Relaxed structures: Ag4SiGeTe6

In Ag4SiGeTe6, every Te atom was replaced by S or Se. Each began in the structure of Ag4SiGeTe6, and the atoms and the lattice relaxed within its symmetry.

Ag4SiGeTe6 (Cm), relaxed in PBE0:
{"group": "Cm", "cell": {"a": 7.813, "b": 13.163, "c": 7.801, "beta": 111.88}, "sites": [["Ag", "4b", 0.4969, 0.1637, 0.0018], ["Ag", "4b", 0.4995, 0.3383, 0.5018], ["Ge", "2a", 0.4865, 0, 0.5138], ["Si", "2a", 0.4854, 0.5, 0.0149], ["Te", "2a", 0.3473, 0, 0.1339], ["Te", "2a", 0.367, 0.5, 0.6537], ["Te", "4b", 0.3786, 0.1636, 0.6212], ["Te", "4b", 0.3792, 0.3417, 0.1198]]}

Ag4SiGeS6 (Cm), relaxed in r2SCAN:
{"group": "Cm", "cell": {"a": 7.107, "b": 11.616, "c": 7.11, "beta": 117.52}, "sites": [["Ag", "4b", 0.4918, 0.3472, 0.5006], ["Ag", "4b", 0.4981, 0.1561, 0.0089], ["Ge", "2a", 0.4779, 0, 0.5216], ["S", "2a", 0.3392, 0, 0.1459], ["S", "2a", 0.3533, 0.5, 0.662], ["S", "4b", 0.3873, 0.1602, 0.6127], ["S", "4b", 0.3931, 0.3479, 0.107], ["Si", "2a", 0.4836, 0.5, 0.0174]]}

Ag4SiGeS6 (Cm), relaxed in PBEsol:
{"group": "Cm", "cell": {"a": 6.969, "b": 11.512, "c": 6.972, "beta": 115.53}, "sites": [["Ag", "4b", 0.4954, 0.3466, 0.5011], ["Ag", "4b", 0.4971, 0.1577, 0.0059], ["Ge", "2a", 0.4785, 0, 0.5208], ["S", "2a", 0.3409, 0, 0.1413], ["S", "2a", 0.3576, 0.5, 0.6605], ["S", "4b", 0.3853, 0.1631, 0.6151], ["S", "4b", 0.3893, 0.3456, 0.1105], ["Si", "2a", 0.4837, 0.5, 0.0175]]}

Ag4SiGeSe6 (Cm), relaxed in PBEsol:
{"group": "Cm", "cell": {"a": 7.258, "b": 12.08, "c": 7.258, "beta": 112.28}, "sites": [["Ag", "4b", 0.0014, 0.1566, 0.4999], ["Ag", "4b", 0.4975, 0.1599, 0.0005], ["Ge", "2a", 0.4832, 0, 0.5172], ["Se", "2a", 0.3408, 0, 0.136], ["Se", "2a", 0.3643, 0.5, 0.6604], ["Se", "4b", 0.3812, 0.165, 0.6198], ["Se", "4b", 0.3814, 0.3424, 0.1172], ["Si", "2a", 0.4832, 0.5, 0.0171]]}

Ag4SiGeSe6 (Cm), relaxed in PBE0:
{"group": "Cm", "cell": {"a": 7.417, "b": 12.288, "c": 7.42, "beta": 115.8}, "sites": [["Ag", "4b", 0.4962, 0.3457, 0.5008], ["Ag", "4b", 0.497, 0.1584, 0.0055], ["Ge", "2a", 0.4779, 0, 0.5215], ["Se", "2a", 0.3426, 0, 0.1444], ["Se", "2a", 0.355, 0.5, 0.6582], ["Se", "4b", 0.3863, 0.1616, 0.6147], ["Se", "4b", 0.3889, 0.3459, 0.1104], ["Si", "2a", 0.4822, 0.5, 0.0185]]}
